Relaxed structures from a DFT study of interstitial Na at the extrinsic stacking fault on (111) in Si (Fd-3m)

They can include metastable forms, forms that only their symmetry keeps from distorting, and reference structures, such as a clean host or a free molecule. Many lattices were held, and may come from another functional. Learned potentials proposed many of the starting structures, and made any amorphous part.

A periodic cell with the fault and a point defect at one site (1 Na and 240 Si atoms, charge +1), relaxed in r2SCAN:
241
Lattice="11.54 -6.6626 0 0 13.3252 0 0 0 31.4439" pbc="T T T"
Na 3.844 2.222 0.782
Si 9.605 -3.327 2.345
Si 7.69 -0.001 2.344
Si 11.528 0.004 2.345
Si 9.621 3.335 2.345
Si 3.843 6.663 2.344
Si 7.698 6.666 2.345
Si 11.536 6.662 2.344
Si 1.92 9.984 2.345
Si 5.766 9.985 2.345
Si 3.842 -0.045 2.377
Si 1.879 3.355 2.377
Si 5.806 3.353 2.377
Si 11.516 -4.448 3.143
Si 5.781 -1.125 3.143
Si 9.611 -1.11 3.135
Si 7.71 2.215 3.143
Si 11.537 2.22 3.136
Si 1.915 5.573 3.144
Si 5.772 5.572 3.144
Si 9.615 5.552 3.135
Si 3.843 8.881 3.136
Si 7.69 8.883 3.135
Si 1.905 12.199 3.143
Si 3.843 2.221 3.283
Si 11.53 -4.441 5.498
Si 5.769 -1.118 5.498
Si 9.612 -1.111 5.491
Si 7.697 2.221 5.498
Si 11.537 2.22 5.492
Si 1.916 5.556 5.498
Si 5.771 5.556 5.498
Si 9.615 5.552 5.491
Si 3.844 8.88 5.491
Si 7.69 8.882 5.491
Si 1.918 12.207 5.498
Si 3.844 2.22 5.603
Si 7.694 -2.224 6.28
Si 11.534 -2.22 6.279
Si 1.9 1.097 6.297
Si 5.788 1.097 6.297
Si 9.617 1.108 6.28
Si 7.693 4.442 6.279
Si 11.534 4.439 6.28
Si 3.844 4.465 6.298
Si 1.92 7.776 6.281
Si 5.768 7.776 6.281
Si 9.61 7.77 6.28
Si 3.844 11.1 6.278
Si 7.692 -2.224 8.634
Si 11.536 -2.221 8.633
Si 1.914 1.105 8.648
Si 5.774 1.105 8.648
Si 9.616 1.108 8.634
Si 3.844 4.448 8.648
Si 7.692 4.441 8.633
Si 11.536 4.439 8.634
Si 1.92 7.773 8.635
Si 5.767 7.773 8.635
Si 9.612 7.771 8.634
Si 3.844 11.101 8.633
Si 9.615 -3.334 9.416
Si 3.844 -0.004 9.417
Si 7.697 -0.005 9.422
Si 11.538 -0.001 9.416
Si 1.919 3.331 9.417
Si 5.77 3.331 9.417
Si 9.614 3.329 9.416
Si 3.844 6.668 9.423
Si 7.69 6.661 9.416
Si 11.531 6.658 9.422
Si 1.92 9.994 9.416
Si 5.768 9.993 9.416
Si 9.614 -3.334 11.768
Si 3.844 -0.003 11.768
Si 7.693 -0.003 11.772
Si 11.538 -0.002 11.768
Si 1.92 3.33 11.768
Si 5.768 3.33 11.769
Si 9.614 3.329 11.768
Si 3.844 6.664 11.772
Si 7.69 6.661 11.768
Si 11.535 6.659 11.772
Si 1.92 9.992 11.768
Si 5.767 9.992 11.768
Si 11.537 -4.444 12.553
Si 5.768 -1.112 12.553
Si 9.616 -1.114 12.555
Si 3.844 2.219 12.552
Si 7.691 2.219 12.554
Si 11.537 2.219 12.553
Si 9.612 5.549 12.555
Si 1.921 5.551 12.554
Si 5.767 5.551 12.554
Si 3.844 8.884 12.555
Si 7.691 8.882 12.553
Si 1.92 12.213 12.553
Si 11.537 -4.444 14.925
Si 5.767 -1.113 14.925
Si 9.615 -1.113 14.926
Si 3.844 2.219 14.924
Si 7.691 2.219 14.925
Si 11.537 2.219 14.925
Si 9.613 5.55 14.926
Si 1.92 5.55 14.925
Si 5.767 5.55 14.926
Si 3.844 8.882 14.927
Si 7.69 8.881 14.925
Si 1.92 12.213 14.925
Si 9.614 -3.334 15.709
Si 3.844 -0.002 15.708
Si 7.69 -0.002 15.709
Si 11.537 -0.002 15.71
Si 1.92 3.329 15.708
Si 5.767 3.329 15.709
Si 9.614 3.329 15.71
Si 3.844 6.661 15.709
Si 7.69 6.661 15.71
Si 11.537 6.66 15.709
Si 1.92 9.992 15.71
Si 5.767 9.992 15.71
Si 9.613 -3.334 18.059
Si 3.843 -0.002 18.058
Si 7.69 -0.002 18.059
Si 11.537 -0.002 18.059
Si 1.92 3.329 18.058
Si 5.766 3.329 18.058
Si 9.613 3.329 18.059
Si 3.843 6.66 18.059
Si 7.69 6.66 18.059
Si 11.537 6.66 18.058
Si 1.92 9.992 18.059
Si 5.767 9.992 18.059
Si 7.69 -2.223 18.843
Si 11.536 -2.223 18.843
Si 1.92 1.108 18.841
Si 5.766 1.108 18.842
Si 9.613 1.108 18.843
Si 3.843 4.439 18.842
Si 7.689 4.439 18.843
Si 11.536 4.439 18.842
Si 1.92 7.771 18.843
Si 5.766 7.771 18.843
Si 9.613 7.771 18.842
Si 3.843 11.102 18.843
Si 7.689 -2.224 21.214
Si 11.536 -2.224 21.215
Si 1.92 1.108 21.213
Si 5.765 1.108 21.214
Si 9.612 1.108 21.214
Si 3.842 4.438 21.214
Si 7.689 4.439 21.215
Si 11.536 4.439 21.214
Si 1.919 7.77 21.214
Si 5.766 7.77 21.215
Si 9.613 7.771 21.214
Si 3.842 11.102 21.215
Si 9.612 -3.334 21.999
Si 3.842 -0.002 22
Si 7.688 -0.002 21.997
Si 11.536 -0.002 21.999
Si 1.919 3.328 22
Si 5.766 3.329 22
Si 9.613 3.329 21.999
Si 3.843 6.659 21.998
Si 7.69 6.66 21.999
Si 11.537 6.661 21.997
Si 1.919 9.991 21.999
Si 5.766 9.991 21.999
Si 7.686 -0.001 24.348
Si 3.842 6.657 24.348
Si 11.538 6.661 24.347
Si 9.61 -3.333 24.351
Si 3.842 -0.003 24.352
Si 11.534 -0.001 24.351
Si 1.919 3.329 24.352
Si 5.766 3.329 24.352
Si 9.614 3.33 24.351
Si 7.691 6.661 24.351
Si 1.919 9.989 24.351
Si 5.766 9.989 24.351
Si 11.534 -4.443 25.131
Si 5.765 -1.115 25.131
Si 9.608 -1.11 25.127
Si 3.842 2.218 25.135
Si 7.691 2.219 25.131
Si 11.536 2.219 25.135
Si 1.917 5.55 25.131
Si 5.767 5.55 25.131
Si 9.617 5.552 25.127
Si 3.842 8.876 25.128
Si 7.689 8.881 25.135
Si 1.919 12.211 25.131
Si 11.529 -4.443 27.484
Si 5.769 -1.118 27.485
Si 9.602 -1.106 27.479
Si 3.842 2.219 27.49
Si 7.695 2.219 27.485
Si 11.536 2.219 27.489
Si 1.916 5.556 27.485
Si 5.769 5.556 27.485
Si 9.622 5.556 27.479
Si 3.842 8.87 27.48
Si 7.689 8.881 27.489
Si 1.916 12.208 27.485
Si 7.689 -2.225 28.276
Si 11.526 -2.217 28.251
Si 1.914 1.106 28.259
Si 5.77 1.106 28.259
Si 9.614 1.11 28.276
Si 3.842 4.445 28.259
Si 7.699 4.446 28.251
Si 11.536 4.438 28.276
Si 1.917 7.773 28.276
Si 5.767 7.772 28.276
Si 9.611 7.772 28.276
Si 3.842 11.091 28.251
Si 9.615 -5.544 30.631
Si 7.68 -2.224 30.631
Si 11.449 -2.172 30.599
Si 1.883 1.09 30.608
Si 5.802 1.089 30.607
Si 9.61 1.118 30.631
Si 3.843 4.483 30.608
Si 7.777 4.491 30.6
Si 1.913 7.766 30.632
Si 5.772 7.766 30.632
Si 3.843 11.004 30.6
Si 0.005 11.101 30.631
Si 9.589 -3.335 31.433
Si 3.842 -0.137 31.381
Si 7.706 -0.01 31.432
Si 11.527 0.02 31.433
Si 9.636 3.328 31.433
Si 1.8 3.4 31.381
Si 5.885 3.399 31.381
Si 3.843 6.68 31.432
Si 7.699 6.683 31.433
Si 11.52 6.653 31.432
Si 1.906 9.975 31.433
Si 5.78 9.975 31.433

A periodic cell with the fault and a point defect at one site (1 Na and 240 Si atoms, charge +1), relaxed in r2SCAN:
241
Lattice="11.54 -6.6626 0 0 13.3252 0 0 0 31.4439" pbc="T T T"
Si 5.773 -3.328 2.342
Si 9.62 -3.328 2.342
Si 0.003 0.004 2.342
Si 3.85 0.004 2.343
Si 7.697 0.004 2.341
Si 1.927 3.335 2.343
Si 5.773 3.334 2.343
Si 9.62 3.335 2.342
Si 0.003 6.666 2.342
Si 3.85 6.666 2.342
Si 7.697 6.666 2.342
Si 1.927 9.997 2.342
Si 7.697 -4.438 3.125
Si 1.927 -1.107 3.124
Si 5.774 -1.107 3.124
Si 9.62 -1.107 3.124
Si 0.004 2.224 3.124
Si 3.85 2.224 3.126
Si 7.697 2.224 3.124
Si 1.927 5.556 3.124
Si 5.774 5.556 3.124
Si 9.62 5.556 3.124
Si 0.004 8.887 3.125
Si 3.85 8.887 3.124
Si 7.697 -4.438 5.479
Si 1.927 -1.107 5.479
Si 5.774 -1.107 5.479
Si 9.621 -1.107 5.478
Si 0.004 2.224 5.479
Si 3.85 2.224 5.48
Si 7.697 2.224 5.479
Si 1.927 5.556 5.479
Si 5.773 5.556 5.479
Si 9.62 5.555 5.478
Si 0.004 8.887 5.479
Si 3.85 8.887 5.478
Si 9.621 -5.549 6.261
Si 3.85 -2.217 6.261
Si 7.697 -2.217 6.26
Si 1.927 1.114 6.261
Si 5.774 1.114 6.261
Si 9.62 1.113 6.26
Si 0.004 4.445 6.261
Si 3.85 4.445 6.261
Si 7.697 4.445 6.261
Si 1.928 7.777 6.26
Si 5.773 7.777 6.26
Si 0.003 11.108 6.261
Si 9.621 -5.55 8.615
Si 3.851 -2.217 8.615
Si 7.698 -2.218 8.615
Si 1.927 1.113 8.616
Si 5.774 1.113 8.616
Si 9.621 1.113 8.615
Si 0.004 4.444 8.615
Si 3.851 4.445 8.616
Si 7.697 4.444 8.615
Si 1.928 7.776 8.615
Si 5.773 7.776 8.615
Si 0.003 11.108 8.615
Si 5.775 -3.327 9.395
Si 9.621 -3.329 9.395
Si 0.004 0.003 9.398
Si 3.851 0.003 9.397
Si 7.698 0.003 9.398
Si 1.928 3.334 9.397
Si 5.774 3.334 9.397
Si 9.62 3.333 9.395
Si 0.005 6.666 9.395
Si 3.851 6.666 9.398
Si 7.696 6.666 9.395
Si 1.927 9.998 9.395
Si 5.775 -3.328 11.747
Si 9.621 -3.331 11.748
Si 9.62 3.332 11.748
Si 0.006 6.666 11.748
Si 7.696 6.665 11.748
Si 1.926 9.997 11.747
Si 0.003 0.002 11.751
Si 3.851 0.003 11.75
Si 7.698 0.002 11.751
Si 1.928 3.333 11.75
Si 5.774 3.333 11.75
Si 3.851 6.666 11.751
Si 7.698 -4.439 12.535
Si 1.928 -1.108 12.536
Si 5.774 -1.108 12.536
Si 9.624 -1.11 12.53
Si 0.005 2.223 12.536
Si 3.851 2.223 12.537
Si 7.697 2.223 12.536
Si 1.928 5.554 12.536
Si 5.774 5.554 12.536
Si 9.618 5.553 12.53
Si 0.004 8.886 12.535
Si 3.851 8.89 12.53
Si 7.698 -4.44 14.908
Si 1.927 -1.11 14.91
Si 5.775 -1.11 14.91
Si 9.63 -1.113 14.9
Si 0.002 2.224 14.91
Si 3.851 2.223 14.912
Si 7.699 2.224 14.91
Si 9.612 5.549 14.9
Si 1.926 5.556 14.91
Si 5.776 5.555 14.91
Si 0.004 8.886 14.908
Si 3.851 8.896 14.9
Si 5.776 -3.329 15.697
Si 9.62 -3.331 15.697
Si 3.851 0.003 15.697
Si 7.707 -0.003 15.676
Si 1.928 3.333 15.697
Si 5.773 3.333 15.698
Si 9.621 3.332 15.697
Si 0.005 6.666 15.697
Si 3.851 6.676 15.676
Si 7.697 6.666 15.697
Si 11.534 6.659 15.676
Si 1.926 9.996 15.697
Si 5.778 -3.322 18.047
Si 9.625 -3.336 18.047
Si 3.851 -0.013 18.049
Si 7.763 -0.036 18.02
Si 1.914 3.341 18.049
Si 9.617 3.327 18.048
Si 11.478 6.627 18.019
Si 0.012 6.665 18.048
Si 3.851 6.74 18.02
Si 7.689 6.665 18.047
Si 1.924 10.003 18.047
Si 5.787 3.341 18.05
Si 7.706 -2.234 18.846
Si 11.536 -2.214 18.847
Si 1.835 1.059 18.81
Si 5.866 1.06 18.811
Si 9.638 1.113 18.846
Si 7.705 4.448 18.847
Si 11.535 4.428 18.846
Si 3.85 4.55 18.811
Si 1.918 7.791 18.846
Si 5.783 7.79 18.846
Si 9.603 7.775 18.846
Si 3.851 11.098 18.847
Na 3.849 2.221 20.031
Si 7.706 -2.234 21.22
Si 11.537 -2.214 21.219
Si 9.638 1.113 21.22
Si 7.705 4.448 21.219
Si 11.535 4.429 21.22
Si 1.919 7.79 21.22
Si 5.783 7.79 21.22
Si 9.603 7.775 21.22
Si 3.851 11.098 21.219
Si 1.836 1.06 21.256
Si 5.865 1.06 21.256
Si 3.85 4.549 21.256
Si 5.778 -3.322 22.019
Si 9.625 -3.336 22.019
Si 3.851 -0.013 22.017
Si 7.763 -0.035 22.048
Si 1.914 3.341 22.017
Si 5.787 3.341 22.017
Si 9.617 3.327 22.019
Si 11.479 6.627 22.048
Si 0.012 6.665 22.019
Si 3.851 6.74 22.048
Si 7.69 6.665 22.019
Si 1.924 10.003 22.019
Si 5.775 -3.329 24.372
Si 9.62 -3.331 24.372
Si 3.851 0.003 24.372
Si 7.707 -0.003 24.394
Si 1.928 3.333 24.372
Si 5.773 3.333 24.372
Si 9.621 3.332 24.372
Si 0.005 6.666 24.372
Si 3.851 6.676 24.394
Si 7.696 6.666 24.372
Si 11.534 6.659 24.394
Si 1.926 9.996 24.372
Si 7.697 -4.439 25.157
Si 1.927 -1.11 25.156
Si 5.774 -1.11 25.156
Si 9.63 -1.114 25.166
Si 0.002 2.224 25.156
Si 3.851 2.223 25.154
Si 7.699 2.224 25.156
Si 9.611 5.549 25.166
Si 1.926 5.555 25.156
Si 5.776 5.555 25.156
Si 0.004 8.886 25.157
Si 3.85 8.896 25.166
Si 7.697 -4.439 27.511
Si 1.928 -1.107 27.512
Si 5.773 -1.107 27.512
Si 9.624 -1.11 27.518
Si 0.005 2.224 27.512
Si 3.851 2.224 27.51
Si 7.696 2.224 27.512
Si 1.927 5.554 27.512
Si 5.774 5.554 27.512
Si 9.617 5.553 27.518
Si 0.004 8.886 27.511
Si 3.851 8.89 27.518
Si 9.62 -5.549 28.294
Si 3.851 -2.215 28.299
Si 7.697 -2.218 28.294
Si 1.928 1.113 28.294
Si 5.774 1.113 28.294
Si 9.621 1.113 28.294
Si 0.006 4.443 28.299
Si 3.851 4.444 28.294
Si 7.695 4.443 28.299
Si 1.927 7.776 28.294
Si 5.774 7.776 28.294
Si 0.004 11.107 28.294
Si 9.62 -5.549 30.649
Si 7.697 -2.218 30.649
Si 1.927 1.114 30.649
Si 5.773 1.114 30.649
Si 9.62 1.114 30.649
Si 3.85 4.445 30.649
Si 1.927 7.776 30.649
Si 5.774 7.776 30.649
Si 0.004 11.107 30.649
Si 3.85 -2.216 30.652
Si 0.005 4.444 30.652
Si 7.696 4.444 30.652
Si 5.774 -3.328 31.432
Si 9.62 -3.328 31.431
Si 0.004 0.003 31.431
Si 3.85 0.004 31.433
Si 7.697 0.003 31.431
Si 1.928 3.334 31.433
Si 5.773 3.334 31.433
Si 9.621 3.334 31.431
Si 0.004 6.666 31.431
Si 3.85 6.666 31.431
Si 7.697 6.666 31.431
Si 1.927 9.997 31.431

A periodic cell with the fault and a point defect at one site (1 Na and 240 Si atoms, charge +1), relaxed in r2SCAN:
241
Lattice="11.54 -6.6626 0 0 13.3252 0 0 0 31.4439" pbc="T T T"
Si 5.769 -3.332 2.333
Si 9.61 -3.328 2.327
Si 3.848 -0.002 2.332
Si 7.692 0.001 2.333
Si 1.923 3.333 2.332
Si 5.776 3.335 2.327
Si 9.617 3.331 2.333
Si -0.001 6.661 2.333
Si 3.847 6.661 2.333
Si 7.693 6.663 2.333
Si 11.538 6.661 2.332
Si 1.923 9.986 2.327
Si 7.692 -4.441 3.115
Si 11.533 -4.438 3.102
Si 5.771 -1.111 3.117
Si 9.615 -1.109 3.115
Si 3.853 2.225 3.101
Si 7.695 2.221 3.115
Si 1.923 5.553 3.117
Si 5.771 5.553 3.115
Si 9.615 5.551 3.117
Si 0 8.882 3.115
Si 3.847 8.881 3.115
Si 1.923 12.207 3.102
Si 7.689 -4.44 5.47
Si 11.518 -4.429 5.452
Si 5.772 -1.112 5.472
Si 9.612 -1.108 5.469
Si 3.867 2.233 5.452
Si 7.696 2.223 5.469
Si 1.923 5.556 5.471
Si 5.773 5.554 5.469
Si 9.613 5.55 5.472
Si -0.001 8.879 5.47
Si 3.847 8.879 5.47
Si 1.923 12.191 5.453
Si 1.923 1.111 6.146
Si 7.694 -2.222 6.259
Si 11.537 -2.214 6.252
Si 5.776 1.109 6.252
Si 9.616 1.111 6.258
Si 3.849 4.449 6.252
Si 7.692 4.441 6.259
Si 11.535 4.436 6.252
Si 1.923 7.775 6.259
Si 5.77 7.773 6.258
Si 9.61 7.772 6.252
Si 3.851 11.099 6.252
Si 1.923 1.111 8.465
Si 7.695 -2.222 8.614
Si 11.524 -2.205 8.606
Si 5.79 1.117 8.607
Si 9.616 1.111 8.614
Si 7.691 4.441 8.614
Si 11.534 4.421 8.607
Si 3.862 4.458 8.606
Si 1.923 7.776 8.614
Si 5.77 7.773 8.614
Si 9.595 7.779 8.607
Si 3.852 11.084 8.607
Si 5.778 -3.336 9.404
Si 9.616 -3.331 9.407
Si 3.886 -0.023 9.371
Si 7.701 -0.005 9.404
Si 5.77 3.332 9.406
Si 9.608 3.327 9.405
Si 1.923 3.379 9.371
Si 11.5 6.64 9.371
Si 0 6.673 9.404
Si 3.846 6.673 9.404
Si 7.685 6.658 9.405
Si 1.923 9.994 9.407
Na 1.923 1.112 10.964
Si 9.6 -3.322 11.761
Si 3.967 -0.069 11.807
Si 7.717 0.003 11.758
Si 11.526 0.02 11.758
Si 5.786 3.341 11.76
Si 9.606 3.31 11.759
Si 1.924 3.471 11.808
Si 11.42 6.594 11.808
Si 3.86 6.683 11.758
Si 7.669 6.665 11.759
Si 1.923 9.976 11.761
Si 5.78 9.973 11.758
Si 11.505 -4.42 12.586
Si 5.857 -1.16 12.595
Si 9.626 -1.107 12.564
Si 3.883 2.242 12.586
Si 7.691 2.212 12.564
Si 11.533 2.228 12.564
Si 9.53 5.503 12.595
Si 5.761 5.555 12.564
Si 1.923 5.654 12.595
Si 3.854 8.891 12.564
Si 7.696 8.875 12.564
Si 1.924 12.175 12.586
Si 9.619 -1.11 14.938
Si 7.693 2.219 14.938
Si 11.539 2.223 14.938
Si 5.768 5.553 14.938
Si 3.848 8.886 14.938
Si 7.694 8.881 14.938
Si 11.534 -4.438 14.953
Si 5.782 -1.117 14.961
Si 3.853 2.225 14.953
Si 9.605 5.546 14.962
Si 1.924 5.566 14.961
Si 1.923 12.208 14.953
Si 9.611 -3.328 15.731
Si 3.85 -0.002 15.725
Si 7.701 0.002 15.734
Si 11.534 0.006 15.734
Si 1.923 3.335 15.725
Si 5.776 3.335 15.732
Si 9.614 3.324 15.734
Si 3.852 6.669 15.734
Si 7.685 6.665 15.734
Si 11.537 6.661 15.725
Si 1.923 9.988 15.731
Si 5.772 9.987 15.734
Si 9.615 -3.33 18.081
Si 3.849 -0.001 18.076
Si 7.697 0.001 18.083
Si 11.538 0.002 18.083
Si 1.924 3.333 18.076
Si 5.773 3.332 18.081
Si 9.617 3.329 18.083
Si 3.849 6.665 18.083
Si 7.691 6.663 18.083
Si 1.924 9.992 18.081
Si 5.771 9.991 18.083
Si -0.001 13.324 18.077
Si 9.616 -5.552 18.863
Si 3.847 -2.222 18.863
Si 7.693 -2.221 18.866
Si 1.924 1.11 18.858
Si 5.771 1.111 18.863
Si 9.617 1.11 18.871
Si 0 4.442 18.862
Si 3.848 4.442 18.863
Si 7.695 4.442 18.866
Si 1.924 7.772 18.866
Si 5.77 7.773 18.871
Si 0 11.103 18.863
Si 9.618 -5.553 21.236
Si 3.848 -2.221 21.235
Si 7.694 -2.221 21.238
Si 1.924 1.11 21.232
Si 5.771 1.11 21.235
Si 9.617 1.11 21.241
Si 0.001 4.441 21.235
Si 3.847 4.441 21.235
Si 7.694 4.441 21.238
Si 1.924 7.773 21.238
Si 5.771 7.773 21.241
Si 0.001 11.104 21.236
Si 5.771 -3.331 22.022
Si 9.618 -3.332 22.021
Si 0.002 0 22.019
Si 3.847 0 22.019
Si 7.694 0 22.022
Si 1.924 3.331 22.019
Si 5.77 3.331 22.021
Si 9.618 3.332 22.023
Si 0.001 6.662 22.022
Si 3.847 6.662 22.022
Si 7.695 6.662 22.023
Si 1.924 9.994 22.021
Si 5.771 -3.331 24.374
Si 9.618 -3.332 24.373
Si 0.002 0 24.372
Si 3.847 0 24.372
Si 7.694 0 24.373
Si 1.924 3.33 24.371
Si 5.771 3.331 24.373
Si 9.618 3.331 24.374
Si 0.001 6.662 24.373
Si 3.847 6.662 24.373
Si 7.695 6.662 24.374
Si 1.924 9.994 24.373
Si 7.694 -4.442 25.153
Si 1.924 -1.111 25.153
Si 5.77 -1.11 25.153
Si 9.617 -1.111 25.153
Si 0.001 2.22 25.153
Si 3.847 2.22 25.153
Si 7.694 2.221 25.153
Si 1.924 5.551 25.153
Si 5.771 5.552 25.153
Si 9.619 5.552 25.153
Si 0.001 8.883 25.153
Si 3.848 8.883 25.153
Si 7.694 -4.442 27.507
Si 1.924 -1.111 27.507
Si 5.77 -1.11 27.506
Si 9.617 -1.111 27.507
Si 0.001 2.22 27.507
Si 3.847 2.22 27.507
Si 7.694 2.22 27.507
Si 1.924 5.551 27.506
Si 5.771 5.552 27.507
Si 9.618 5.552 27.506
Si 0.001 8.883 27.507
Si 3.847 8.883 27.506
Si 9.617 -5.552 28.288
Si 3.847 -2.221 28.288
Si 7.693 -2.221 28.287
Si 1.924 1.11 28.289
Si 5.771 1.11 28.288
Si 9.617 1.11 28.288
Si 0.001 4.441 28.287
Si 3.848 4.441 28.287
Si 7.695 4.442 28.287
Si 1.924 7.771 28.286
Si 5.771 7.773 28.288
Si 0.001 11.104 28.288
Si 9.616 -5.552 30.641
Si 3.847 -2.222 30.641
Si 7.691 -2.22 30.639
Si 1.923 1.11 30.643
Si 5.77 1.11 30.641
Si 9.617 1.11 30.642
Si 0 4.441 30.641
Si 3.847 4.441 30.641
Si 7.696 4.442 30.639
Si 1.923 7.77 30.639
Si 5.77 7.773 30.642
Si 0 11.103 30.641
Si 5.77 -3.332 31.423
Si 9.614 -3.33 31.419
Si 0 -0.001 31.423
Si 3.848 -0.001 31.422
Si 7.693 0 31.423
Si 1.924 3.332 31.422
Si 5.773 3.332 31.419
Si 9.617 3.331 31.423
Si 0 6.662 31.423
Si 3.847 6.662 31.423
Si 7.694 6.663 31.423
Si 1.924 9.99 31.419
